Relaxed structures from a DFT study of interstitial H in amorphous In-Ga-Zn oxide (In:Ga:Zn = 1:3:2)

They can include metastable forms and reference structures, such as a clean host or a free molecule. Learned potentials proposed many of the starting structures, and made any amorphous part.

A periodic cell (Ga36HIn12O96Zn24, charge +1), relaxed in HSE06:
169
Lattice="12.8947 0 0 0 12.8947 0 0 0 12.8947" pbc="T T T"
O 11.585 0.149 0.12
O 9.697 2.866 0.199
Ga 10.637 4.455 0.215
O 6.616 10.007 0.214
O 9.3 10.681 0.175
O 11.174 8.428 0.302
O 6.277 6.879 0.472
O 3.273 7.411 0.617
O 6.362 12.677 0.605
O 7.111 2.887 0.807
Zn 3.457 3.163 0.754
Ga 0.714 4.944 0.816
O 12.216 3.752 0.927
In 5.106 8.519 1.013
O 0.87 9.731 1.216
O 4.133 10.401 1.179
Zn 2.3 11.2 1.198
Ga 7.704 11.463 1.327
Ga 6.189 1.38 1.446
In 6.735 4.986 1.404
O 10.283 5.727 1.502
O 0.29 6.604 1.516
O 8.972 0.052 1.61
Ga 10.03 9.636 1.599
O 2.207 4.362 1.658
Ga 11.465 7.124 1.658
Zn 1.796 7.941 1.687
Ga 10.762 12.587 1.726
O 0.812 1.498 1.889
O 4.547 2.021 1.986
Zn 8.835 2.018 2.017
O 11.248 10.891 2.214
O 8.374 9.957 2.439
In 12.178 2.566 2.817
O 5.138 4.653 2.768
Zn 4.629 11.461 2.85
O 2.857 12.251 2.837
O 10.905 8.363 2.888
O 7.141 1.566 3.045
O 7.928 5.408 3.035
O 4.962 7.847 3.033
O 11.246 0.641 3.232
Zn 2.228 1.153 3.153
O 10.033 3.18 3.239
Ga 9.697 5.025 3.155
O 6.513 11.643 3.182
In 12.716 9.803 3.251
Ga 1.933 4.339 3.454
O 1.445 8.529 3.542
Ga 4.706 3 3.564
Ga 4.526 6.169 3.619
O 0.131 4.283 3.731
O 2.878 2.876 4.016
O 2.723 5.918 3.95
Ga 7.649 10.377 4.089
O 0.675 11.504 4.146
O 10.816 5.912 4.308
Ga 7.24 0.375 4.404
Ga 12.454 0.026 4.488
O 0.371 1.634 4.572
Zn 4.558 8.885 4.596
O 4.06 10.729 4.696
Zn 7.23 5.71 4.826
Ga 1.836 7.326 4.839
O 8.488 11.921 4.78
Ga 2.412 11.573 4.89
In 10.472 7.847 5.027
O 5.457 2.487 5.116
O 8.992 9.41 5.234
O 11.674 9.622 5.177
Zn 9.485 2.88 5.268
Ga 12.258 5.011 5.284
O 5.359 5.96 5.264
O 6.43 9.517 5.451
O 2.708 0.381 5.576
O 8.138 1.522 5.745
O 0.428 6.581 5.696
In 10.114 11.087 5.699
O 8.272 4.357 5.757
O 8.343 6.983 5.773
O 3.367 7.861 5.762
O 6.06 12.754 5.908
O 11.758 12.254 6.084
In 1.419 2.161 6.237
Zn 6.891 3.149 6.245
O 10.868 3.961 6.177
Zn 5.275 10.988 6.271
In 4.426 1.188 6.379
Ga 7.745 8.551 6.38
Zn 12.859 10.356 6.504
O 1.822 10.576 6.482
O 0.448 4.063 6.617
Ga 4.322 6.563 6.691
Zn 9.463 5.574 6.823
O 10.833 7.09 6.952
O 3.171 2.65 7.115
In 7.692 0.112 7.283
Zn 1.119 5.742 7.411
O 3.07 5.511 7.504
Ga 11.769 3.153 7.623
O 9.39 11.732 7.59
O 0.009 1.639 7.709
Zn 11.325 0.22 7.807
O 4.288 10.902 7.915
O 10.305 1.862 8.022
O 6.303 3.72 7.982
O 5.508 6.99 8.024
Ga 2.65 10.091 8.041
O 8.328 8.862 8.116
O 12.381 9.549 8.245
Ga 11.872 7.728 8.312
Ga 3.172 3.935 8.384
O 5.005 0.988 8.461
O 6.854 11.37 8.513
Zn 6.724 5.492 8.593
O 8.685 5.894 8.749
O 2.967 8.418 8.668
Ga 8.49 10.61 8.777
H 4.146 0.85 8.904
O 7.607 1.34 8.901
O 0.39 6.705 8.882
O 11.635 4.257 9.067
Ga 6.083 2.376 9.235
Ga 8.93 7.63 9.391
Ga 5.341 10.773 9.434
O 12.118 12.365 9.399
Zn 0.453 1.056 9.541
Ga 9.272 1.779 9.519
O 1.715 3.616 9.46
Ga 4.555 7.759 9.483
Ga 12.81 10.698 9.645
O 1.778 10.761 9.616
O 2.349 0.655 9.796
O 4.319 3.385 9.757
O 10.709 7.669 9.756
Zn 10.016 4.885 9.867
Zn 1.71 7.622 9.998
O 5.582 9.109 10.127
O 9.077 10.486 10.436
O 9.114 3.316 10.502
O 6.115 5.803 10.478
Zn 2.767 2.377 10.614
In 0.142 4.263 10.585
O 3.426 6.745 10.591
Ga 2.649 12.021 10.749
O 9.752 0.653 10.879
O 4.467 11.645 10.854
O 6.443 2.885 11.038
Ga 5.237 4.308 11.072
O 8.222 7.806 11.084
O 12.704 2.147 11.202
Zn 11.616 7.242 11.392
O 12.107 10.52 11.353
O 0.487 8.061 11.468
In 10.411 11.718 11.512
O 11.229 5.301 11.569
Ga 7.173 6.531 11.801
Zn 8.016 9.605 11.837
Zn 10.915 1.744 11.98
Ga 8.032 3.253 12.033
O 1.397 5.238 12.026
Ga 3.112 6.076 12.26
O 2.602 2.041 12.421
O 1.816 12.069 12.398
O 8.032 5.062 12.547
O 4.33 4.662 12.593
Ga 12.799 9.374 12.593
Zn 5.209 11.334 12.616
In 0.838 1.02 12.806

A periodic cell (Ga36HIn12O96Zn24, charge +1), relaxed in r2SCAN:
169
Lattice="12.8947 0 0 0 12.8947 0 0 0 12.8947" pbc="T T T"
O 11.508 0.206 0.104
O 9.743 2.887 0.093
O 9.264 10.761 0.144
Ga 10.713 4.462 0.207
O 6.6 10.007 0.175
O 11.179 8.441 0.27
O 6.324 6.87 0.529
Zn 3.438 3.188 0.635
O 3.278 7.418 0.595
O 6.325 12.676 0.564
O 7.221 2.785 0.927
O 12.282 3.722 0.878
Ga 0.75 4.948 0.86
In 5.119 8.501 1.02
O 4.07 10.342 1.135
O 0.869 9.739 1.205
Zn 2.269 11.191 1.172
Ga 7.621 11.408 1.334
Ga 6.124 1.335 1.453
In 6.783 4.947 1.455
O 10.289 5.747 1.461
O 0.316 6.627 1.494
Ga 10.044 9.641 1.527
O 8.87 0.125 1.655
O 2.27 4.356 1.658
Ga 11.483 7.13 1.654
Zn 1.822 7.971 1.673
Ga 10.673 12.595 1.723
O 0.848 1.499 1.897
O 4.404 1.995 1.879
Zn 8.932 2.08 1.862
O 11.275 10.902 2.09
O 8.418 9.882 2.385
Zn 2.544 1.21 2.72
In 12.188 2.557 2.844
O 5.196 4.533 2.799
O 2.878 12.249 2.753
O 10.934 8.386 2.863
Zn 4.571 11.384 2.852
O 10.117 3.177 2.984
O 4.954 7.776 3.023
O 6.441 11.379 2.989
Ga 9.772 4.975 3.139
O 7.979 5.294 3.123
O 11.261 0.595 3.206
In 12.698 9.817 3.243
O 6.482 1.554 3.305
Ga 2.037 4.268 3.46
O 1.471 8.534 3.523
Ga 4.887 2.798 3.575
Ga 4.613 6.075 3.64
O 0.216 4.319 3.674
O 2.912 2.735 4.035
O 2.805 5.847 4.014
Ga 7.642 10.364 4.019
O 0.691 11.518 4.143
O 10.877 5.943 4.246
Ga 12.469 0.044 4.482
O 8.491 12.011 4.483
Ga 7.194 0.444 4.59
Zn 4.584 8.832 4.575
O 0.163 1.729 4.687
O 3.958 10.666 4.686
Ga 1.902 7.324 4.809
Zn 7.338 5.594 4.927
In 10.43 7.895 4.986
Ga 2.341 11.507 5.012
O 11.58 9.698 5.127
Ga 12.336 5.075 5.212
O 8.917 9.499 5.239
O 5.479 6.003 5.278
O 5.26 2.898 5.372
O 6.36 9.475 5.457
O 0.475 6.631 5.689
O 8.423 7.013 5.718
In 9.973 11.246 5.688
O 3.402 7.846 5.792
O 7.99 1.556 5.913
O 6.028 12.632 5.873
O 2.541 0.181 5.987
In 1.614 2.197 6.029
H 4.475 2.817 5.967
Zn 9.504 2.767 6.123
O 8.302 4.346 6.091
O 11.738 12.246 6.079
O 10.994 4.078 6.201
Zn 5.202 10.97 6.201
Ga 7.712 8.544 6.365
Zn 6.824 3.159 6.458
O 0.64 4.109 6.53
O 1.732 10.387 6.489
Zn 12.738 10.35 6.496
Ga 4.406 6.556 6.689
Zn 9.557 5.659 6.876
O 10.88 7.142 6.925
O 3.316 2.51 7.187
Zn 1.242 5.802 7.371
In 7.214 0.164 7.538
O 3.173 5.463 7.495
O 9.165 11.856 7.537
Ga 12.057 3.282 7.554
Zn 11.464 0.349 7.709
O 0.165 1.694 7.658
In 3.583 0.442 7.771
O 10.406 2.002 7.842
O 4.149 11.077 7.949
O 5.588 7.038 8.014
Ga 2.592 9.997 8.041
O 6.126 3.849 8.103
O 8.336 8.869 8.098
O 12.32 9.559 8.249
Ga 11.912 7.72 8.308
Ga 3.27 3.892 8.39
O 5.373 0.87 8.575
Zn 6.809 5.546 8.607
O 3.038 8.385 8.695
Ga 8.486 10.638 8.731
O 6.776 11.285 8.672
O 7.75 1.633 8.842
O 8.725 5.956 8.778
O 0.464 6.72 8.852
O 11.739 4.285 9.048
Ga 6.098 2.406 9.295
O 12.156 12.421 9.32
Ga 9.42 1.908 9.409
O 1.758 3.555 9.424
Ga 8.958 7.697 9.418
Zn 0.453 1.138 9.507
Ga 4.617 7.661 9.524
Ga 5.257 10.717 9.509
O 2.394 0.566 9.623
O 1.737 10.714 9.606
Ga 12.761 10.725 9.616
Zn 10.129 4.994 9.841
O 10.75 7.599 9.758
O 4.317 3.336 9.858
Zn 1.743 7.629 10.023
O 5.537 9.068 10.204
O 9.13 10.447 10.38
O 9.226 3.409 10.457
O 6.109 5.894 10.492
Zn 2.784 2.314 10.596
In 0.227 4.308 10.583
O 3.422 6.654 10.562
O 9.83 0.706 10.73
Ga 2.584 11.964 10.752
O 4.382 11.602 10.897
O 12.745 2.15 11.146
O 6.492 2.937 11.101
Ga 5.276 4.358 11.076
O 8.261 7.831 11.125
O 12.087 10.565 11.334
Zn 11.64 7.267 11.426
O 0.511 8.099 11.457
In 10.379 11.765 11.482
O 11.303 5.325 11.562
Ga 7.203 6.556 11.843
Zn 8.008 9.655 11.802
Zn 10.942 1.79 11.883
Ga 8.107 3.269 11.988
O 1.449 5.22 12.056
Ga 3.137 6.071 12.271
O 2.584 1.949 12.385
O 1.716 12.054 12.359
O 4.382 4.678 12.617
O 8.012 5.042 12.57
Ga 12.802 9.423 12.572
Zn 5.152 11.317 12.647
In 0.753 1.016 12.813

A periodic cell (Ga36HIn12O96Zn24, charge +1), relaxed in HSE06:
169
Lattice="12.8947 0 0 0 12.8947 0 0 0 12.8947" pbc="T T T"
O 11.521 0.19 0.125
O 9.747 2.895 0.081
Ga 10.712 4.466 0.215
O 6.605 9.995 0.187
O 9.268 10.749 0.16
O 11.17 8.451 0.274
O 6.322 6.861 0.538
Zn 3.44 3.192 0.635
O 3.278 7.41 0.588
O 6.335 12.674 0.58
O 7.235 2.784 0.939
O 12.281 3.735 0.878
Ga 0.747 4.954 0.857
In 5.114 8.487 1.025
O 4.074 10.318 1.115
Zn 2.275 11.179 1.14
O 0.855 9.743 1.187
Ga 7.614 11.395 1.347
Ga 6.137 1.336 1.462
In 6.807 4.952 1.468
O 10.296 5.752 1.464
O 0.305 6.628 1.483
Ga 10.049 9.645 1.548
Ga 11.479 7.141 1.645
Zn 1.806 7.978 1.643
O 8.883 0.12 1.661
O 2.259 4.355 1.653
Ga 10.682 12.591 1.735
O 0.851 1.523 1.88
O 4.429 2.013 1.872
Zn 8.948 2.078 1.852
O 11.278 10.9 2.115
O 8.426 9.886 2.398
Zn 2.541 1.21 2.716
O 2.889 12.263 2.677
In 12.201 2.557 2.84
O 5.218 4.545 2.797
Zn 4.552 11.373 2.842
O 10.942 8.384 2.865
O 10.14 3.185 2.966
O 4.951 7.778 3.024
O 6.428 11.347 2.982
Ga 9.788 4.977 3.139
O 7.999 5.302 3.116
O 11.282 0.601 3.202
In 12.709 9.824 3.246
O 6.479 1.55 3.317
Ga 2.038 4.263 3.453
O 1.458 8.527 3.507
Ga 4.89 2.81 3.565
Ga 4.614 6.079 3.638
O 0.22 4.305 3.685
O 2.924 2.739 4.019
O 2.808 5.841 3.996
Ga 7.638 10.374 4.022
O 0.713 11.518 4.15
O 10.874 5.946 4.258
Ga 12.482 0.04 4.473
O 8.478 12.022 4.489
Ga 7.194 0.462 4.613
Zn 4.593 8.834 4.584
O 0.198 1.715 4.668
O 3.94 10.671 4.693
Ga 1.903 7.316 4.781
Zn 7.346 5.622 4.912
In 10.437 7.908 4.978
O 11.578 9.71 5.112
Ga 2.329 11.489 5.073
Ga 12.337 5.076 5.211
O 8.923 9.514 5.235
O 5.478 6.004 5.273
O 5.251 2.918 5.365
O 6.369 9.481 5.463
O 0.483 6.624 5.663
O 8.427 7.036 5.709
In 9.959 11.26 5.685
O 3.402 7.824 5.771
O 7.981 1.558 5.949
O 6.032 12.634 5.878
O 2.529 0.176 6.014
In 1.599 2.199 6.037
H 4.469 2.824 5.951
O 8.304 4.356 6.06
O 11.717 12.259 6.057
Zn 9.497 2.784 6.164
O 10.998 4.099 6.225
Zn 5.202 10.977 6.2
Zn 6.819 3.177 6.441
Ga 7.732 8.565 6.363
O 0.639 4.115 6.534
O 1.71 10.379 6.513
Zn 12.712 10.355 6.502
Ga 4.397 6.54 6.682
Zn 9.554 5.68 6.861
O 10.874 7.177 6.913
O 3.296 2.515 7.177
Zn 1.239 5.83 7.354
In 7.208 0.152 7.543
O 3.164 5.449 7.491
O 9.145 11.831 7.526
Ga 12.064 3.31 7.567
Zn 11.481 0.373 7.689
O 0.156 1.72 7.653
In 3.584 0.458 7.77
O 10.392 2.009 7.86
O 5.559 7.003 8.026
O 4.132 11.084 7.95
O 6.247 3.807 8.143
O 8.328 8.865 8.106
Ga 2.582 10.009 8.057
Ga 11.892 7.753 8.303
O 12.297 9.588 8.255
Ga 3.228 3.883 8.392
O 5.37 0.883 8.549
Zn 6.813 5.545 8.632
O 6.756 11.263 8.64
O 3.023 8.39 8.678
Ga 8.469 10.635 8.736
O 8.744 5.953 8.778
O 0.452 6.765 8.812
O 7.749 1.491 8.96
O 11.758 4.277 9.081
Ga 6.133 2.376 9.316
O 12.206 12.437 9.272
Ga 9.422 1.873 9.431
Ga 8.956 7.688 9.42
Zn 0.473 1.145 9.5
O 1.753 3.531 9.453
Ga 4.588 7.67 9.507
Ga 5.247 10.719 9.5
O 2.413 0.563 9.617
O 1.734 10.712 9.619
Ga 12.757 10.745 9.617
O 4.329 3.342 9.822
Zn 10.124 4.956 9.85
O 10.742 7.638 9.757
Zn 1.724 7.631 10.013
O 5.508 9.07 10.183
O 9.192 3.387 10.449
O 9.092 10.483 10.393
O 6.114 5.875 10.507
Zn 2.832 2.296 10.597
In 0.225 4.256 10.622
O 3.407 6.672 10.557
O 9.904 0.687 10.733
Ga 2.594 11.963 10.744
O 4.389 11.603 10.895
O 6.476 2.921 11.123
Ga 5.271 4.345 11.064
O 8.244 7.82 11.119
O 12.761 2.134 11.167
O 12.073 10.583 11.327
Zn 11.642 7.254 11.408
O 0.493 8.112 11.45
In 10.357 11.751 11.515
O 11.294 5.317 11.565
Zn 8.012 9.641 11.814
Zn 10.96 1.768 11.92
Ga 7.194 6.549 11.852
Ga 8.098 3.268 11.994
O 1.432 5.228 12.051
Ga 3.128 6.073 12.256
O 1.719 12.064 12.339
O 2.592 1.95 12.382
O 4.351 4.674 12.581
O 8.002 5.037 12.578
Ga 12.778 9.429 12.562
Zn 5.167 11.31 12.65
In 0.777 1.01 12.816

A periodic cell (Ga36HIn12O96Zn24, charge +1), relaxed in r2SCAN:
169
Lattice="12.8947 0 0 0 12.8947 0 0 0 12.8947" pbc="T T T"
O 11.616 0.163 0.1
O 9.666 2.878 0.233
Ga 10.578 4.493 0.196
O 9.198 10.744 0.157
O 11.137 8.458 0.299
O 6.243 6.798 0.481
O 3.213 7.379 0.611
O 6.426 12.615 0.585
O 7.07 2.866 0.778
Zn 3.425 3.131 0.759
Ga 0.675 4.941 0.829
O 12.158 3.771 0.936
In 5.038 8.456 0.982
O 4.144 10.423 1.215
O 0.861 9.716 1.252
Zn 2.297 11.192 1.263
Ga 6.17 1.354 1.423
In 6.703 4.939 1.406
Ga 7.842 11.653 1.416
O 10.232 5.762 1.494
O 0.255 6.612 1.526
O 9.064 0.158 1.631
Ga 9.99 9.653 1.557
O 2.184 4.351 1.654
Ga 11.429 7.143 1.662
Zn 1.776 7.913 1.724
Ga 10.85 12.627 1.73
O 0.81 1.516 1.882
O 4.519 1.96 1.98
Zn 8.825 2.094 2.035
O 11.219 10.895 2.186
O 8.3 10.012 2.381
In 12.171 2.578 2.829
O 5.106 4.589 2.781
O 10.837 8.386 2.88
Zn 4.627 11.486 2.868
O 2.844 12.256 2.878
O 7.133 1.575 3.014
O 4.938 7.804 3.022
Ga 9.689 5.039 3.15
O 7.904 5.359 3.055
Zn 2.196 1.148 3.176
O 6.508 11.711 3.195
O 11.269 0.639 3.271
O 10.031 3.194 3.256
In 12.69 9.794 3.254
Ga 1.932 4.319 3.459
Ga 4.695 2.925 3.585
Ga 4.514 6.122 3.62
O 1.433 8.516 3.566
O 0.126 4.296 3.736
O 2.865 2.852 4.028
O 2.707 5.904 3.966
Ga 7.629 10.403 4.088
O 0.668 11.485 4.164
O 10.83 5.918 4.287
Ga 7.206 0.403 4.406
Ga 12.476 0.027 4.533
O 0.404 1.633 4.586
Zn 4.523 8.869 4.556
O 4.059 10.713 4.689
O 8.512 11.95 4.733
Zn 7.219 5.688 4.839
Ga 1.828 7.315 4.871
Ga 2.408 11.554 4.925
In 10.437 7.836 5.026
O 5.444 2.377 5.13
O 8.958 9.419 5.206
O 11.662 9.601 5.186
Zn 9.48 2.909 5.266
Ga 12.259 5.014 5.294
O 5.352 5.914 5.266
O 6.404 9.506 5.425
O 2.704 0.352 5.638
O 8.145 1.56 5.699
O 0.42 6.578 5.742
In 10.114 11.084 5.689
O 8.247 4.355 5.812
O 8.343 6.981 5.754
O 3.372 7.857 5.769
O 6.095 12.726 5.911
O 11.778 12.232 6.118
Zn 6.831 3.155 6.228
O 10.861 3.973 6.172
In 1.448 2.128 6.285
Zn 5.292 10.965 6.251
Ga 7.717 8.544 6.367
In 4.436 1.094 6.521
Zn 12.866 10.314 6.51
O 1.826 10.526 6.499
O 0.452 4.041 6.627
Ga 4.323 6.547 6.684
Zn 9.448 5.566 6.85
O 10.817 7.065 6.956
O 3.221 2.647 7.133
In 7.775 0.191 7.256
Zn 1.114 5.706 7.448
O 3.068 5.52 7.528
Ga 11.766 3.142 7.612
O 9.4 11.716 7.594
O 12.876 1.605 7.727
Zn 11.276 0.184 7.817
O 4.218 11.117 7.848
O 10.291 1.854 8.007
O 6.236 3.691 7.974
O 5.52 6.967 8.012
O 8.277 8.88 8.108
Ga 2.687 10.125 8.08
O 12.357 9.526 8.248
Ga 11.863 7.699 8.314
Ga 3.197 3.935 8.4
O 6.841 11.502 8.457
O 5.09 0.848 8.556
Zn 6.711 5.447 8.6
O 8.652 5.906 8.739
O 2.989 8.433 8.672
Ga 8.406 10.63 8.774
O 7.656 1.376 8.916
O 0.384 6.68 8.919
O 11.611 4.269 9.043
Ga 6.062 2.323 9.231
Ga 5.195 11.964 9.169
O 1.712 3.616 9.443
Ga 8.893 7.646 9.388
Ga 9.301 1.835 9.539
Ga 4.543 7.695 9.47
O 11.966 12.321 9.471
Zn 0.279 1.07 9.6
O 1.744 10.726 9.646
O 10.684 7.646 9.747
Ga 12.772 10.672 9.652
O 4.314 3.338 9.776
O 2.11 0.609 9.888
Zn 10.018 4.954 9.863
Zn 1.703 7.649 10.001
O 5.649 9 10.059
O 9.066 10.485 10.41
Zn 2.763 2.295 10.545
O 9.142 3.373 10.513
O 6.111 5.761 10.489
In 0.137 4.305 10.558
O 3.392 6.714 10.585
O 4.423 11.785 10.846
Ga 2.558 12.009 10.802
O 9.701 0.72 10.941
O 6.451 2.848 11.036
H 5.652 9.175 11.017
Ga 5.231 4.261 11.092
O 8.248 7.78 11.11
O 12.647 2.197 11.216
Zn 11.591 7.274 11.397
O 12.082 10.5 11.371
In 10.418 11.761 11.433
O 0.477 8.066 11.477
O 11.21 5.337 11.562
Ga 7.177 6.507 11.814
Zn 8.018 9.616 11.818
Zn 10.901 1.79 12.033
Ga 8.03 3.244 12.02
O 1.367 5.232 12.039
Ga 3.083 6.032 12.256
O 2.623 2.014 12.387
O 1.774 12.012 12.467
O 4.313 4.629 12.61
O 8.072 5.048 12.559
Ga 12.806 9.383 12.613
Zn 5.201 11.301 12.598
O 6.302 9.69 12.656
In 0.842 1.025 12.787

A periodic cell (Ga36HIn12O96Zn24, charge +1), relaxed in HSE06:
169
Lattice="12.8947 0 0 0 12.8947 0 0 0 12.8947" pbc="T T T"
O 11.617 0.15 0.111
O 9.673 2.883 0.23
Ga 10.588 4.49 0.205
O 9.188 10.741 0.169
O 11.124 8.474 0.308
O 6.237 6.783 0.488
O 3.205 7.379 0.595
O 6.436 12.609 0.6
O 7.087 2.865 0.788
Zn 3.426 3.135 0.755
Ga 0.671 4.946 0.829
O 12.162 3.774 0.947
In 5.024 8.44 0.975
O 0.845 9.721 1.241
O 4.149 10.414 1.214
Zn 2.304 11.185 1.259
Ga 6.185 1.353 1.427
In 6.728 4.943 1.418
Ga 7.85 11.664 1.441
O 10.242 5.758 1.498
O 0.238 6.614 1.51
O 9.077 0.156 1.643
Ga 9.99 9.658 1.569
O 2.172 4.348 1.652
Ga 11.42 7.154 1.652
Zn 1.754 7.918 1.697
Ga 10.859 12.624 1.739
O 0.805 1.514 1.879
O 4.542 1.973 1.971
Zn 8.832 2.096 2.041
O 11.22 10.894 2.199
O 8.303 10.017 2.388
In 12.182 2.577 2.827
O 5.128 4.593 2.781
O 10.838 8.385 2.882
Zn 4.625 11.467 2.871
O 2.843 12.251 2.887
O 7.142 1.56 3.02
O 7.922 5.368 3.05
O 4.928 7.802 3.013
Zn 2.187 1.142 3.182
Ga 9.703 5.041 3.155
O 6.513 11.707 3.203
O 11.289 0.648 3.265
O 10.042 3.199 3.262
In 12.691 9.8 3.257
Ga 1.934 4.312 3.454
Ga 4.704 2.929 3.577
Ga 4.514 6.12 3.612
O 1.408 8.501 3.552
O 0.131 4.276 3.746
O 2.709 5.896 3.949
O 2.878 2.853 4.006
Ga 7.633 10.406 4.092
O 0.67 11.482 4.173
O 10.828 5.921 4.299
Ga 7.219 0.398 4.416
Ga 12.479 0.025 4.53
O 0.427 1.617 4.586
Zn 4.533 8.857 4.566
O 4.055 10.7 4.691
O 8.522 11.947 4.727
Zn 7.226 5.704 4.831
Ga 1.826 7.303 4.847
Ga 2.414 11.56 4.928
In 10.445 7.847 5.018
O 5.44 2.392 5.132
O 8.967 9.423 5.208
O 11.656 9.615 5.178
Zn 9.479 2.918 5.277
Ga 12.261 5.008 5.295
O 5.352 5.923 5.256
O 6.417 9.512 5.429
O 2.717 0.351 5.647
O 8.149 1.551 5.717
O 0.426 6.562 5.721
In 10.106 11.086 5.699
O 8.245 4.362 5.798
O 8.342 6.995 5.751
O 3.366 7.832 5.752
O 6.097 12.737 5.912
O 11.756 12.242 6.103
Zn 6.839 3.157 6.229
O 10.862 3.985 6.19
Zn 5.288 10.975 6.245
In 1.44 2.123 6.291
Ga 7.734 8.557 6.369
In 4.437 1.112 6.512
Zn 12.864 10.325 6.503
O 1.824 10.542 6.503
O 0.448 4.035 6.629
Ga 4.313 6.527 6.677
Zn 9.446 5.584 6.838
O 10.81 7.1 6.944
O 3.204 2.638 7.135
In 7.758 0.188 7.268
Zn 1.109 5.717 7.44
O 3.061 5.498 7.518
Ga 11.773 3.155 7.623
O 9.372 11.709 7.586
O 12.88 1.617 7.727
Zn 11.288 0.201 7.806
O 4.218 11.123 7.849
O 10.305 1.864 8.028
O 6.268 3.685 7.985
O 5.491 6.945 8.015
O 8.269 8.88 8.116
Ga 2.682 10.146 8.082
O 12.343 9.556 8.243
Ga 11.85 7.734 8.302
Ga 3.182 3.923 8.403
O 5.106 0.856 8.535
O 6.834 11.508 8.467
Zn 6.711 5.45 8.611
O 8.664 5.904 8.742
O 2.984 8.456 8.664
Ga 8.393 10.631 8.779
O 7.664 1.363 8.925
O 0.379 6.731 8.878
O 11.635 4.264 9.067
Ga 6.076 2.322 9.233
Ga 5.189 11.978 9.163
Ga 8.892 7.642 9.392
O 11.985 12.333 9.447
Ga 9.305 1.818 9.548
O 1.718 3.613 9.467
Ga 4.524 7.705 9.455
Zn 0.296 1.056 9.595
O 10.68 7.668 9.74
O 1.739 10.734 9.651
Ga 12.766 10.689 9.65
O 4.322 3.335 9.763
O 2.124 0.605 9.893
Zn 10.023 4.928 9.866
Zn 1.692 7.662 9.987
O 5.64 8.986 10.056
O 9.038 10.5 10.42
O 9.139 3.355 10.52
O 6.115 5.748 10.499
Zn 2.783 2.284 10.552
In 0.139 4.25 10.59
O 3.377 6.733 10.576
O 4.426 11.792 10.842
Ga 2.562 12.006 10.807
O 9.718 0.698 10.939
O 6.45 2.847 11.041
H 5.65 9.154 11.013
Ga 5.229 4.255 11.086
O 8.24 7.769 11.109
O 12.653 2.175 11.234
Zn 11.611 7.252 11.367
O 12.068 10.519 11.366
O 0.464 8.086 11.472
In 10.391 11.744 11.457
O 11.214 5.325 11.57
Ga 7.168 6.502 11.821
Zn 8.007 9.603 11.826
Zn 10.899 1.765 12.047
Ga 8.03 3.249 12.026
O 1.348 5.237 12.036
Ga 3.069 6.036 12.236
O 2.612 2.017 12.392
O 1.783 12.024 12.47
O 4.282 4.629 12.577
O 8.063 5.047 12.566
Ga 12.779 9.392 12.609
O 6.272 9.652 12.634
Zn 5.215 11.29 12.596
In 0.85 1.02 12.795
